Relaxed crystal structures

CeMnGe (P4/nmm), relaxed in r2SCAN:
{"group": "P4/nmm", "origin": 2, "cell": {"a": 4.217, "c": 7.4}, "sites": [["Ce", "2c", 0.25, 0.25, 0.3386], ["Mn", "2a", 0.75, 0.25, 0], ["Ge", "2c", 0.25, 0.25, 0.7894]]}

TiMnGe (P-62m), relaxed in r2SCAN:
{"group": "P-62m", "cell": {"a": 6.62, "c": 3.617}, "sites": [["Ti", "3g", 0.5864, 0, 0.5], ["Mn", "3f", 0.2534, 0, 0], ["Ge", "2c", "1/3", "2/3", 0], ["Ge", "1b", 0, 0, 0.5]]}

TiMnSi (P-62m), relaxed in r2SCAN:
{"group": "P-62m", "cell": {"a": 6.452, "c": 3.564}, "sites": [["Ti", "3g", 0.5861, 0, 0.5], ["Mn", "3f", 0.2498, 0, 0], ["Si", "2c", "1/3", "2/3", 0], ["Si", "1b", 0, 0, 0.5]]}

NbMnSi (P-62m), relaxed in r2SCAN:
{"group": "P-62m", "cell": {"a": 6.495, "c": 3.537}, "sites": [["Nb", "3g", 0.5888, 0, 0.5], ["Mn", "3f", 0.2497, 0, 0], ["Si", "2c", "1/3", "2/3", 0], ["Si", "1b", 0, 0, 0.5]]}

NbMnB (P-62m), relaxed in r2SCAN:
{"group": "P-62m", "cell": {"a": 6.11, "c": 3.068}, "sites": [["Nb", "3g", 0.5917, 0, 0.5], ["Mn", "3f", 0.2459, 0, 0], ["B", "2c", "1/3", "2/3", 0], ["B", "1b", 0, 0, 0.5]]}

VMnB (Cmcm), relaxed in r2SCAN:
{"group": "Cmcm", "cell": {"a": 3.1, "b": 13.798, "c": 2.953}, "sites": [["V", "4c", 0, 0.0836, 0.25], ["Mn", "4c", 0, 0.2998, 0.25], ["B", "4c", 0, 0.4648, 0.25]]}

TaMnB (P-62m), relaxed in r2SCAN:
{"group": "P-62m", "cell": {"a": 6.098, "c": 3.055}, "sites": [["Ta", "3g", 0.592, 0, 0.5], ["Mn", "3f", 0.2462, 0, 0], ["B", "2c", "1/3", "2/3", 0], ["B", "1b", 0, 0, 0.5]]}

TiMnB (P-62m), relaxed in r2SCAN:
{"group": "P-62m", "cell": {"a": 5.967, "c": 3.17}, "sites": [["Ti", "3g", 0.5894, 0, 0.5], ["Mn", "3f", 0.2449, 0, 0], ["B", "2c", "1/3", "2/3", 0], ["B", "1b", 0, 0, 0.5]]}

TiMnB (Pnma), relaxed in r2SCAN:
{"group": "Pnma", "cell": {"a": 5.91, "b": 3.139, "c": 7.025}, "sites": [["Ti", "4c", 0.0291, 0.25, 0.6724], ["Mn", "4c", 0.1402, 0.25, 0.0586], ["B", "4c", 0.7675, 0.25, 0.137]]}

HfMnSi (Pnma), relaxed in r2SCAN:
{"group": "Pnma", "cell": {"a": 6.454, "b": 3.815, "c": 7.618}, "sites": [["Hf", "4c", 0.0243, 0.25, 0.6767], ["Mn", "4c", 0.1464, 0.25, 0.0607], ["Si", "4c", 0.7705, 0.25, 0.1272]]}

VMnB (Pnma), relaxed in r2SCAN:
{"group": "Pnma", "cell": {"a": 5.687, "b": 3.015, "c": 6.818}, "sites": [["V", "4c", 0.0298, 0.25, 0.6739], ["Mn", "4c", 0.1454, 0.25, 0.0632], ["B", "4c", 0.7639, 0.25, 0.1357]]}

TaMnB (Pnma), relaxed in r2SCAN:
{"group": "Pnma", "cell": {"a": 5.937, "b": 3.228, "c": 7.082}, "sites": [["Ta", "4c", 0.0317, 0.25, 0.6768], ["Mn", "4c", 0.1427, 0.25, 0.0591], ["B", "4c", 0.7669, 0.25, 0.1324]]}

TaMnB (Cmcm), relaxed in r2SCAN:
{"group": "Cmcm", "cell": {"a": 3.263, "b": 14.541, "c": 3.078}, "sites": [["Ta", "4c", 0, 0.0876, 0.25], ["Mn", "4c", 0, 0.2967, 0.25], ["B", "4c", 0, 0.4668, 0.25]]}
